Relaxed structures: Fd-3m LaRh2(100) on Pm-3m SrTl(100)

5 cells of LaRh2(100) on 9 of SrTl(100), with [031] along [010]; the film is strained by +0.3% and +0.3% in the plane and −0.4% along its normal. The learned potential PET-MAD placed the film on the substrate, for up to three pairs of terminations. DFT then relaxed up to 6 Å on each side of the interface, with the rest of the substrate held and the rest of the film rigid, and the same atoms of each slab alone.

The interface (35 La, 70 Rh, 27 Sr and 27 Tl atoms), relaxed in r2SCAN+rVV10:
159
Lattice="12.0991 0 0 0 12.0991 0 0 0 38.4" pbc="T T F"
Sr 0.002 4.031 7.403
Sr 4.035 4.031 7.403
Sr 8.068 4.031 7.403
Sr 0.002 8.064 7.403
Sr 4.035 8.064 7.403
Sr 8.068 8.064 7.403
Sr 0.002 12.097 7.403
Sr 4.035 12.097 7.403
Sr 8.068 12.097 7.403
Tl 2.018 2.018 9.239
Tl 6.051 2.018 9.239
Tl 10.084 2.018 9.239
Tl 2.018 6.052 9.239
Tl 6.051 6.052 9.239
Tl 10.084 6.052 9.239
Tl 2.018 10.085 9.239
Tl 6.051 10.085 9.239
Tl 10.084 10.085 9.239
Sr 0 0 11.372
Sr 4.033 0 11.372
Sr 8.066 0 11.372
Sr 0 4.033 11.372
Sr 4.033 4.033 11.372
Sr 8.066 4.033 11.372
Sr 0 8.066 11.372
Sr 4.033 8.066 11.372
Sr 8.066 8.066 11.372
Tl 10.114 10.07 13.164
Tl 2.092 1.969 13.342
Tl 10.061 1.948 13.362
Tl 6.035 2.055 13.401
Tl 2.045 6.038 13.422
Tl 5.952 6.064 13.357
Tl 10.083 6.124 13.441
Tl 2.029 10.21 13.4
Tl 6.058 9.942 13.451
Sr 0.04 3.877 15.091
Sr 8.322 11.813 15.215
Sr 4.086 0.112 15.312
Sr 7.901 4.136 15.312
Sr 12.017 8.465 15.287
Sr 3.948 7.983 15.404
Sr 8.07 7.868 15.728
Sr 0.098 0.164 15.832
Sr 3.983 4.019 15.949
Tl 10.383 5.849 16.779
Tl 1.525 6.3 16.822
Tl 6.002 10.025 16.765
Tl 6.534 1.624 16.961
Tl 9.68 2.089 17.006
Tl 2.457 10.354 17.322
Tl 5.893 6.293 17.957
Tl 10.407 8.95 18.1
Tl 1.178 3.601 18.177
Rh 1.203 8.455 18.716
Rh 10.258 4.011 18.826
Rh 8.712 6.431 18.798
Rh 7.513 8.82 18.781
Rh 0.245 11.081 18.763
Rh 6.454 11.537 18.834
Rh 11.463 1.495 18.897
Rh 4.105 4.048 18.925
Rh 3.159 6.574 18.899
Rh 5.021 1.683 19.094
La 9.138 11.637 19.432
La 2.413 1.008 19.526
La 7.308 3.771 19.553
La 4.568 8.903 19.601
La 11.854 6.333 19.74
Rh 2.16 10.434 20.607
Rh 9.544 2.199 20.736
Rh 11.996 3.339 20.716
Rh 2.256 4.602 20.681
Rh 6.977 7 20.675
Rh 9.388 8.214 20.669
Rh 11.739 9.399 20.675
Rh 7 1.045 20.838
Rh 4.729 5.739 20.776
Rh 4.668 11.753 20.773
La 11.843 0.266 21.61
La 2.198 7.6 21.643
La 7.07 10 21.606
La 4.606 2.817 21.726
La 9.448 5.217 21.66
Rh 2.751 0.273 22.577
Rh 8.868 0.356 22.611
Rh 1.64 2.751 22.57
Rh 7.712 2.811 22.63
Rh 0.415 5.18 22.598
Rh 6.509 5.195 22.599
Rh 5.232 7.6 22.608
Rh 11.243 7.605 22.591
Rh 3.995 9.964 22.597
Rh 10.032 10.034 22.569
La 5.83 0.315 23.534
La 10.708 2.758 23.545
La 3.413 5.209 23.589
La 8.248 7.614 23.582
La 0.991 10.012 23.553
Rh 1.002 0.948 24.502
Rh 3.414 2.156 24.497
Rh 5.842 3.368 24.502
Rh 8.254 4.576 24.497
Rh 10.682 5.788 24.502
Rh 0.994 6.996 24.497
Rh 3.422 8.208 24.502
Rh 5.834 9.416 24.497
Rh 8.262 10.627 24.502
Rh 10.673 11.836 24.497
La 8.258 1.551 25.45
La 0.998 3.971 25.45
La 5.838 6.391 25.45
La 10.678 8.81 25.45
La 3.418 11.23 25.45
Rh 5.237 1.544 26.405
Rh 11.281 1.549 26.412
Rh 4.022 3.969 26.412
Rh 10.076 3.964 26.405
Rh 2.817 6.384 26.405
Rh 8.861 6.389 26.412
Rh 1.602 8.808 26.412
Rh 7.656 8.804 26.405
Rh 0.397 11.223 26.405
Rh 6.442 11.228 26.412
La 2.205 1.548 27.308
La 7.044 3.968 27.308
La 11.884 6.388 27.308
La 4.625 8.808 27.308
La 9.464 11.227 27.308
Rh 7.05 0.942 28.335
Rh 9.463 2.153 28.333
Rh 11.889 3.362 28.335
Rh 2.203 4.573 28.333
Rh 4.63 5.782 28.335
Rh 7.043 6.993 28.333
Rh 9.469 8.201 28.335
Rh 11.883 9.412 28.333
Rh 2.21 10.621 28.335
Rh 4.623 11.832 28.333
La 11.884 0.332 29.146
La 4.625 2.752 29.146
La 9.465 5.172 29.146
La 2.205 7.591 29.146
La 7.045 10.011 29.146
Rh 8.9 0.278 30.131
Rh 2.781 0.392 30.141
Rh 1.64 2.698 30.131
Rh 7.621 2.811 30.141
Rh 6.48 5.118 30.131
Rh 0.361 5.231 30.141
Rh 11.319 7.538 30.131
Rh 5.201 7.651 30.141
Rh 4.06 9.957 30.131
Rh 10.04 10.071 30.141
La 5.833 0.327 31.006
La 10.672 2.747 31.006
La 3.413 5.167 31.006
La 8.252 7.586 31.006
La 0.993 10.006 31.006

The strained slab of Fd-3m LaRh2(100) alone (35 La and 70 Rh atoms), relaxed in r2SCAN+rVV10:
105
Lattice="12.0991 0 0 0 12.0991 0 0 0 25.6" pbc="T T F"
Rh 5.231 1.54 6.808
Rh 11.3 1.519 6.812
Rh 4.044 3.938 6.813
Rh 10.071 3.962 6.809
Rh 2.811 6.381 6.81
Rh 8.881 6.359 6.812
Rh 1.624 8.779 6.812
Rh 7.649 8.8 6.81
Rh 0.393 11.222 6.809
Rh 6.462 11.198 6.811
La 2.211 1.524 7.175
La 7.047 3.955 7.173
La 11.885 6.372 7.177
La 4.63 8.791 7.174
La 9.466 11.22 7.177
Rh 7.088 0.949 8.531
Rh 9.438 2.118 8.531
Rh 11.928 3.368 8.532
Rh 2.179 4.536 8.531
Rh 4.669 5.789 8.532
Rh 7.019 6.957 8.532
Rh 9.508 8.209 8.532
Rh 11.859 9.377 8.531
Rh 2.249 10.628 8.532
Rh 4.6 11.796 8.532
La 11.893 0.322 9.401
La 4.632 2.741 9.399
La 9.471 5.159 9.4
La 2.213 7.58 9.398
La 7.053 10 9.401
Rh 8.893 0.279 10.341
Rh 2.799 0.361 10.346
Rh 1.633 2.698 10.341
Rh 7.637 2.781 10.345
Rh 6.473 5.118 10.341
Rh 0.378 5.2 10.345
Rh 11.313 7.538 10.34
Rh 5.218 7.621 10.346
Rh 4.054 9.957 10.34
Rh 10.058 10.041 10.345
La 5.846 0.323 11.306
La 10.685 2.743 11.306
La 3.426 5.162 11.305
La 8.266 7.582 11.306
La 1.006 10.001 11.305
Rh 1.01 0.931 12.293
Rh 3.422 2.139 12.288
Rh 5.85 3.35 12.293
Rh 8.261 4.559 12.288
Rh 10.689 5.77 12.293
Rh 1.002 6.979 12.288
Rh 3.43 8.19 12.293
Rh 5.841 9.398 12.288
Rh 8.27 10.61 12.293
Rh 10.681 11.818 12.288
La 8.265 1.533 13.241
La 1.006 3.953 13.241
La 5.846 6.373 13.241
La 10.685 8.793 13.241
La 3.426 11.213 13.241
Rh 5.244 1.527 14.196
Rh 11.289 1.531 14.203
Rh 10.084 3.946 14.196
Rh 4.03 3.951 14.203
Rh 2.824 6.366 14.196
Rh 8.869 6.371 14.203
Rh 1.61 8.791 14.203
Rh 7.664 8.786 14.196
Rh 0.405 11.206 14.196
Rh 6.449 11.21 14.203
La 2.212 1.531 15.099
La 7.052 3.95 15.099
La 11.892 6.37 15.099
La 4.632 8.79 15.099
La 9.472 11.21 15.099
Rh 7.057 0.924 16.126
Rh 9.47 2.135 16.124
Rh 11.897 3.344 16.126
Rh 2.211 4.555 16.124
Rh 4.637 5.764 16.126
Rh 7.051 6.975 16.124
Rh 9.477 8.184 16.126
Rh 11.89 9.395 16.124
Rh 2.217 10.604 16.126
Rh 4.631 11.815 16.124
La 11.892 0.314 16.937
La 4.633 2.734 16.937
La 9.472 5.154 16.937
La 2.213 7.574 16.937
La 7.052 9.994 16.937
Rh 8.907 0.26 17.922
Rh 2.789 0.374 17.933
Rh 1.648 2.68 17.922
Rh 7.628 2.794 17.933
Rh 6.488 5.1 17.922
Rh 0.369 5.213 17.933
Rh 11.327 7.52 17.922
Rh 5.208 7.633 17.933
Rh 4.068 9.94 17.922
Rh 10.048 10.053 17.933
La 5.84 0.309 18.797
La 10.68 2.729 18.797
La 3.421 5.149 18.797
La 8.26 7.569 18.797
La 1.001 9.989 18.797

The interface (35 La, 70 Rh, 27 Sr and 27 Tl atoms), relaxed in r2SCAN+rVV10:
159
Lattice="12.0991 0 0 0 12.0991 0 0 0 38.4" pbc="T T F"
Sr 0.002 4.031 7.25
Sr 4.035 4.031 7.25
Sr 8.068 4.031 7.25
Sr 0.002 8.064 7.25
Sr 4.035 8.064 7.25
Sr 8.068 8.064 7.25
Sr 0.002 12.097 7.25
Sr 4.035 12.097 7.25
Sr 8.068 12.097 7.25
Tl 2.018 2.018 9.086
Tl 6.051 2.018 9.086
Tl 10.084 2.018 9.086
Tl 2.018 6.052 9.086
Tl 6.051 6.052 9.086
Tl 10.084 6.052 9.086
Tl 2.018 10.085 9.086
Tl 6.051 10.085 9.086
Tl 10.084 10.085 9.086
Sr 0 0 11.219
Sr 4.033 0 11.219
Sr 8.066 0 11.219
Sr 0 4.033 11.219
Sr 4.033 4.033 11.219
Sr 8.066 4.033 11.219
Sr 0 8.066 11.219
Sr 4.033 8.066 11.219
Sr 8.066 8.066 11.219
Tl 6.017 1.957 13.121
Tl 6.029 6 13.113
Tl 10.056 6.081 13.091
Tl 10.161 10.037 13.147
Tl 6.1 10.089 13.108
Tl 1.946 1.923 13.21
Tl 10.14 2.01 13.252
Tl 2.012 6.284 13.264
Tl 1.998 10.208 13.311
Sr 3.836 4.09 15.017
Sr 8.226 11.896 15.038
Sr 12.012 4.307 15.086
Sr 8.035 7.668 15.246
Sr 4.284 8.307 15.273
Sr 4.207 0.049 15.36
Sr 7.824 3.6 15.406
Sr 12.058 8.446 15.481
Sr 0.056 0.318 15.681
Tl 2.172 6.498 16.833
Tl 9.677 5.325 17.451
Tl 6.919 9.904 17.489
Tl 4.726 2.514 17.624
Tl 2.289 10.398 17.678
Tl 4.917 5.659 17.836
Tl 7.196 0.846 17.996
Tl 12.033 3.133 18.027
Tl 9.625 8.309 18.034
Rh 9.532 2.167 18.144
Rh 7.256 6.925 18.212
Rh 2.417 4.211 18.311
Rh 4.674 11.646 18.342
Rh 11.95 9.485 18.372
La 10.028 11.452 19.048
La 2.296 1.304 19.272
La 7.421 3.935 19.309
La 0.146 6.511 19.297
La 4.601 8.609 19.287
Rh 10.345 4.007 20.118
Rh 3.038 6.282 20.117
Rh 7.823 8.775 20.125
Rh 6.698 11.148 20.134
Rh 5.476 1.489 20.177
Rh 11.473 1.55 20.244
Rh 4.328 3.904 20.162
Rh 9.134 6.386 20.151
Rh 1.85 8.818 20.172
Rh 0.731 11.25 20.196
La 8.526 1.455 21.183
La 1.28 3.953 21.152
La 6.142 6.351 21.164
La 10.875 8.862 21.202
La 3.736 11.187 21.175
Rh 10.958 5.794 22.041
Rh 6.134 9.398 22.049
Rh 8.54 10.603 21.996
Rh 1.263 0.95 22.099
Rh 3.708 2.142 22.051
Rh 6.127 3.32 22.053
Rh 8.568 4.571 22.065
Rh 1.288 6.974 22.075
Rh 3.712 8.139 22.057
Rh 10.984 11.802 22.083
La 10.959 2.758 23.043
La 3.719 5.166 23.034
La 1.308 9.991 23.026
La 6.134 0.31 23.072
La 8.536 7.583 23.063
Rh 3.109 0.319 23.955
Rh 9.159 0.314 23.963
Rh 1.9 2.734 23.963
Rh 7.948 2.739 23.955
Rh 0.689 5.159 23.955
Rh 6.74 5.154 23.963
Rh 5.529 7.579 23.955
Rh 11.579 7.573 23.963
Rh 4.32 9.993 23.963
Rh 10.368 9.998 23.955
La 0.085 0.317 24.912
La 4.925 2.736 24.912
La 9.764 5.156 24.912
La 2.505 7.576 24.912
La 7.344 9.996 24.912
Rh 7.349 0.924 25.864
Rh 9.761 2.132 25.859
Rh 0.089 3.343 25.864
Rh 2.501 4.552 25.859
Rh 4.929 5.763 25.864
Rh 7.341 6.972 25.859
Rh 9.769 8.183 25.864
Rh 0.081 9.391 25.859
Rh 2.509 10.603 25.864
Rh 4.921 11.811 25.859
La 2.458 1.614 26.822
La 7.298 4.034 26.822
La 0.038 6.454 26.822
La 4.878 8.874 26.822
La 9.717 11.293 26.822
Rh 5.546 1.486 27.813
Rh 11.577 1.525 27.783
Rh 4.317 3.945 27.783
Rh 10.386 3.906 27.813
Rh 3.126 6.326 27.813
Rh 9.157 6.365 27.783
Rh 7.966 8.746 27.813
Rh 1.897 8.784 27.783
Rh 0.706 11.166 27.813
Rh 6.737 11.204 27.783
La 8.48 1.679 28.713
La 1.22 4.099 28.713
La 6.06 6.519 28.713
La 10.9 8.939 28.713
La 3.64 11.358 28.713
Rh 1.283 0.955 29.594
Rh 3.689 2.165 29.6
Rh 6.123 3.375 29.594
Rh 8.528 4.585 29.6
Rh 10.962 5.795 29.594
Rh 1.269 7.005 29.6
Rh 3.703 8.215 29.594
Rh 6.108 9.425 29.6
Rh 8.543 10.634 29.594
Rh 10.948 11.844 29.6
La 6.187 0.225 30.831
La 11.027 2.645 30.831
La 3.767 5.065 30.831
La 8.607 7.485 30.831
La 1.347 9.905 30.831
Rh 8.981 0.625 31.13
Rh 1.722 3.045 31.13
Rh 6.561 5.465 31.13
Rh 11.401 7.885 31.13
Rh 4.142 10.305 31.13

The strained slab of Fd-3m LaRh2(100) alone (35 La and 70 Rh atoms), relaxed in r2SCAN+rVV10:
105
Lattice="12.0991 0 0 0 12.0991 0 0 0 25.6" pbc="T T F"
Rh 9.639 1.802 6.584
Rh 2.053 4.741 6.591
Rh 7.156 6.503 6.599
Rh 11.827 9.524 6.582
La 10.127 11.417 6.631
Rh 4.487 11.725 6.665
La 0.252 6.362 6.837
La 7.381 4.093 6.851
La 2.584 1.522 6.996
La 4.937 8.848 7.062
Rh 10.322 3.925 8.123
Rh 4.218 3.963 8.11
Rh 7.822 8.728 8.1
Rh 1.851 8.824 8.113
Rh 6.665 11.205 8.144
Rh 5.511 1.547 8.157
Rh 11.65 1.599 8.188
Rh 3.172 6.437 8.189
Rh 9.198 6.399 8.196
Rh 0.764 11.271 8.179
La 8.428 1.429 8.98
La 10.804 8.776 8.969
La 1.167 3.919 9.097
La 6.016 6.315 9.122
La 3.602 11.186 9.152
Rh 6.171 3.412 9.914
Rh 11.044 5.797 9.938
Rh 8.595 10.626 9.892
Rh 1.359 0.988 9.989
Rh 3.73 2.18 9.981
Rh 8.573 4.566 9.964
Rh 1.304 7.019 9.958
Rh 3.739 8.261 9.977
Rh 6.139 9.419 9.986
Rh 10.999 11.846 9.957
La 6.12 0.338 10.93
La 10.905 2.731 10.936
La 3.664 5.165 10.944
La 8.534 7.592 10.929
La 1.22 9.985 10.933
Rh 3.131 0.355 11.878
Rh 9.182 0.35 11.886
Rh 1.922 2.77 11.886
Rh 7.971 2.775 11.878
Rh 0.711 5.195 11.878
Rh 6.762 5.19 11.886
Rh 5.551 7.615 11.878
Rh 11.602 7.61 11.886
Rh 4.342 10.03 11.886
Rh 10.39 10.035 11.878
La 0.107 0.353 12.835
La 4.947 2.773 12.835
La 9.787 5.193 12.835
La 2.527 7.612 12.835
La 7.367 10.032 12.835
Rh 7.371 0.96 13.787
Rh 9.783 2.168 13.783
Rh 0.112 3.38 13.787
Rh 2.523 4.588 13.783
Rh 4.952 5.8 13.787
Rh 7.363 7.008 13.783
Rh 9.791 8.219 13.787
Rh 0.104 9.428 13.783
Rh 2.532 10.639 13.787
Rh 4.943 11.848 13.783
La 2.48 1.651 14.746
La 7.32 4.07 14.746
La 0.061 6.49 14.746
La 4.9 8.91 14.746
La 9.74 11.33 14.746
Rh 5.568 1.523 15.736
Rh 11.599 1.562 15.707
Rh 10.408 3.943 15.736
Rh 4.34 3.981 15.707
Rh 3.149 6.363 15.736
Rh 9.179 6.401 15.707
Rh 1.92 8.821 15.707
Rh 7.988 8.782 15.736
Rh 0.729 11.202 15.736
Rh 6.76 11.241 15.707
La 8.502 1.716 16.636
La 1.243 4.135 16.636
La 6.083 6.555 16.636
La 10.922 8.975 16.636
La 3.663 11.395 16.636
Rh 1.306 0.992 17.518
Rh 3.711 2.201 17.523
Rh 6.145 3.411 17.518
Rh 8.551 4.621 17.523
Rh 10.985 5.831 17.518
Rh 1.291 7.041 17.523
Rh 3.725 8.251 17.518
Rh 6.131 9.461 17.523
Rh 8.565 10.671 17.518
Rh 10.97 11.881 17.523
La 6.21 0.262 18.754
La 11.049 2.682 18.754
La 3.79 5.101 18.754
La 8.629 7.521 18.754
La 1.37 9.941 18.754
Rh 9.004 0.662 19.053
Rh 1.744 3.082 19.053
Rh 6.584 5.502 19.053
Rh 11.423 7.921 19.053
Rh 4.164 10.341 19.053

The interface (35 La, 70 Rh, 27 Sr and 27 Tl atoms), relaxed in r2SCAN+rVV10:
159
Lattice="12.0991 0 0 0 12.0991 0 0 0 38.4" pbc="T T F"
Sr 0.002 4.031 7.197
Sr 4.035 4.031 7.197
Sr 8.068 4.031 7.197
Sr 0.002 8.064 7.197
Sr 4.035 8.064 7.197
Sr 8.068 8.064 7.197
Sr 0.002 12.097 7.197
Sr 4.035 12.097 7.197
Sr 8.068 12.097 7.197
Tl 2.018 2.018 9.033
Tl 6.051 2.018 9.033
Tl 10.084 2.018 9.033
Tl 2.018 6.052 9.033
Tl 6.051 6.052 9.033
Tl 10.084 6.052 9.033
Tl 2.018 10.085 9.033
Tl 6.051 10.085 9.033
Tl 10.084 10.085 9.033
Sr 0 0 11.166
Sr 4.033 0 11.166
Sr 8.066 0 11.166
Sr 0 4.033 11.166
Sr 4.033 4.033 11.166
Sr 8.066 4.033 11.166
Sr 0 8.066 11.166
Sr 4.033 8.066 11.166
Sr 8.066 8.066 11.166
Tl 6.151 10.082 13.046
Tl 10.057 1.945 13.122
Tl 1.996 2.09 13.074
Tl 6.066 5.984 13.099
Tl 10.105 6.12 13.131
Tl 1.901 10.079 13.058
Tl 6.051 2.038 13.167
Tl 2.031 6.046 13.155
Tl 10.074 10.091 13.235
Sr 3.949 12.025 14.834
Sr 4.103 8.159 14.865
Sr 8.132 3.942 15.102
Sr 12.082 4.118 15.058
Sr 0.002 0.123 15.278
Sr 8.03 7.957 15.256
Sr 4.076 4.051 15.384
Sr 0.221 8.151 15.445
Sr 7.768 12.009 15.459
Tl 10.047 10.101 17.243
Tl 2.464 9.931 17.369
Tl 5.436 10.325 17.434
Tl 9.808 1.108 17.736
Tl 0.715 2.433 17.801
Tl 7.129 5.698 17.75
Tl 10.224 7.019 17.751
Tl 6.684 2.468 17.885
Tl 1.205 5.641 17.868
La 3.675 1.05 18.309
La 4.181 7.108 18.382
La 9.979 4.071 19.142
La 7.69 8.895 19.29
La 0.258 11.351 19.298
Rh 8.328 1.729 20.044
Rh 10.576 8.873 19.979
Rh 4.669 9.023 20.003
Rh 3.294 11.246 19.973
Rh 9.472 11.374 19.976
Rh 0.893 4.043 20.106
Rh 7.05 4.115 20.097
Rh 11.73 6.43 20.051
Rh 2.037 1.667 20.169
Rh 5.921 6.499 20.161
La 6.345 11.793 20.695
La 3.993 4.053 20.786
La 1.595 8.512 20.758
La 11.208 1.682 21.212
La 8.841 6.48 21.213
Rh 3.982 1.024 21.869
Rh 6.394 2.286 21.902
Rh 1.561 5.875 21.899
Rh 3.974 7.125 21.87
Rh 8.803 9.57 21.902
Rh 11.245 10.678 21.907
Rh 8.816 3.473 21.958
Rh 11.237 4.69 21.957
Rh 6.376 8.398 21.984
Rh 1.577 11.849 21.97
La 3.99 10.136 22.846
La 8.752 0.403 22.925
La 1.625 2.892 22.946
La 6.333 5.266 22.945
La 11.295 7.746 22.937
Rh 11.844 0.412 23.831
Rh 5.764 0.454 23.812
Rh 4.573 2.871 23.777
Rh 10.638 2.856 23.84
Rh 3.383 5.281 23.772
Rh 9.418 5.297 23.844
Rh 2.199 7.701 23.816
Rh 8.215 7.74 23.833
Rh 0.956 10.066 23.792
Rh 7.006 10.185 23.795
La 2.77 0.448 24.773
La 7.61 2.868 24.773
La 0.35 5.288 24.773
La 5.19 7.707 24.773
La 10.03 10.127 24.773
Rh 10.034 1.055 25.725
Rh 0.347 2.263 25.72
Rh 2.775 3.475 25.725
Rh 5.186 4.683 25.72
Rh 7.614 5.895 25.725
Rh 10.026 7.103 25.72
Rh 0.355 8.314 25.725
Rh 2.767 9.523 25.72
Rh 5.195 10.734 25.725
Rh 7.606 11.943 25.72
La 5.189 1.659 26.728
La 10.028 4.079 26.728
La 2.769 6.499 26.728
La 7.608 8.918 26.728
La 0.349 11.338 26.728
Rh 2.151 1.681 27.642
Rh 6.991 4.101 27.642
Rh 11.831 6.521 27.642
Rh 4.571 8.94 27.642
Rh 9.411 11.36 27.642
Rh 8.227 1.624 27.651
Rh 0.967 4.044 27.651
Rh 5.807 6.463 27.651
Rh 10.647 8.883 27.651
Rh 3.387 11.303 27.651
La 11.233 1.655 28.623
La 3.973 4.075 28.623
La 8.813 6.495 28.623
La 1.553 8.915 28.623
La 6.393 11.334 28.623
Rh 3.926 1.025 29.511
Rh 6.45 2.289 29.509
Rh 8.766 3.445 29.511
Rh 11.289 4.709 29.509
Rh 1.506 5.864 29.511
Rh 4.03 7.129 29.509
Rh 6.346 8.284 29.511
Rh 8.869 9.549 29.509
Rh 11.186 10.704 29.511
Rh 1.61 11.968 29.509
La 8.811 0.447 30.822
La 1.552 2.867 30.822
La 6.392 5.287 30.822
La 11.231 7.706 30.822
La 3.972 10.126 30.822
Rh 5.811 0.42 31.204
Rh 11.832 0.466 31.21
Rh 10.65 2.84 31.204
Rh 4.572 2.886 31.21
Rh 3.391 5.259 31.204
Rh 9.412 5.306 31.21
Rh 2.153 7.726 31.21
Rh 8.23 7.679 31.204
Rh 0.971 10.099 31.204
Rh 6.992 10.146 31.21

The strained slab of Fd-3m LaRh2(100) alone (35 La and 70 Rh atoms), relaxed in r2SCAN+rVV10:
105
Lattice="12.0991 0 0 0 12.0991 0 0 0 25.6" pbc="T T F"
La 5.96 2.04 6.726
La 10.786 4.458 6.74
La 3.531 6.879 6.743
La 8.34 9.291 6.744
La 1.144 11.738 6.707
Rh 8.214 1.596 7.811
Rh 2.113 1.704 7.809
Rh 0.947 4.013 7.807
Rh 6.933 4.116 7.809
Rh 5.798 6.442 7.815
Rh 11.784 6.541 7.817
Rh 10.608 8.847 7.805
Rh 4.524 8.96 7.812
Rh 3.379 11.278 7.805
Rh 9.349 11.37 7.813
La 11.174 1.614 8.801
La 3.91 4.046 8.809
La 8.748 6.46 8.811
La 1.476 8.899 8.799
La 6.325 11.312 8.817
Rh 4.011 1.076 9.642
Rh 8.854 3.502 9.631
Rh 1.593 5.917 9.636
Rh 6.429 8.34 9.643
Rh 11.27 10.75 9.631
Rh 6.44 2.281 9.718
Rh 11.282 4.696 9.721
Rh 4.017 7.124 9.718
Rh 8.857 9.538 9.726
Rh 1.599 11.961 9.711
La 8.79 0.439 10.698
La 1.527 2.857 10.702
La 6.366 5.277 10.702
La 11.205 7.697 10.699
La 3.943 10.115 10.703
Rh 5.788 0.446 11.563
Rh 11.843 0.456 11.558
Rh 4.582 2.878 11.561
Rh 10.626 2.861 11.556
Rh 3.368 5.286 11.56
Rh 9.423 5.294 11.564
Rh 2.16 7.717 11.556
Rh 8.205 7.702 11.56
Rh 0.948 10.123 11.557
Rh 7.004 10.137 11.566
La 2.775 0.456 12.533
La 7.614 2.876 12.533
La 0.355 5.296 12.533
La 5.194 7.716 12.533
La 10.034 10.136 12.533
Rh 10.039 1.063 13.485
Rh 0.351 2.272 13.48
Rh 2.779 3.483 13.485
Rh 5.191 4.691 13.48
Rh 7.619 5.903 13.485
Rh 10.03 7.111 13.48
Rh 0.359 8.323 13.485
Rh 2.771 9.531 13.48
Rh 5.199 10.742 13.485
Rh 7.611 11.951 13.48
La 5.193 1.667 14.488
La 10.033 4.087 14.488
La 2.773 6.507 14.488
La 7.613 8.927 14.488
La 0.353 11.347 14.488
Rh 8.231 1.632 15.411
Rh 2.156 1.689 15.402
Rh 0.972 4.052 15.411
Rh 6.995 4.109 15.402
Rh 5.811 6.472 15.411
Rh 11.835 6.529 15.402
Rh 4.576 8.949 15.402
Rh 10.651 8.892 15.411
Rh 3.392 11.311 15.411
Rh 9.415 11.368 15.402
La 11.237 1.663 16.383
La 3.978 4.083 16.383
La 8.817 6.503 16.383
La 1.558 8.923 16.383
La 6.397 11.343 16.383
Rh 3.931 1.033 17.271
Rh 6.454 2.297 17.27
Rh 8.77 3.453 17.271
Rh 11.294 4.717 17.27
Rh 1.511 5.873 17.271
Rh 4.034 7.137 17.27
Rh 6.351 8.293 17.271
Rh 8.874 9.557 17.27
Rh 11.19 10.712 17.271
Rh 1.614 11.977 17.27
La 8.816 0.455 18.582
La 1.556 2.875 18.582
La 6.396 5.295 18.582
La 11.236 7.715 18.582
La 3.976 10.134 18.582
Rh 5.815 0.428 18.964
Rh 11.836 0.475 18.97
Rh 10.655 2.848 18.964
Rh 4.577 2.894 18.97
Rh 3.395 5.268 18.964
Rh 9.416 5.314 18.97
Rh 2.157 7.734 18.97
Rh 8.235 7.687 18.964
Rh 0.975 10.107 18.964
Rh 6.997 10.154 18.97
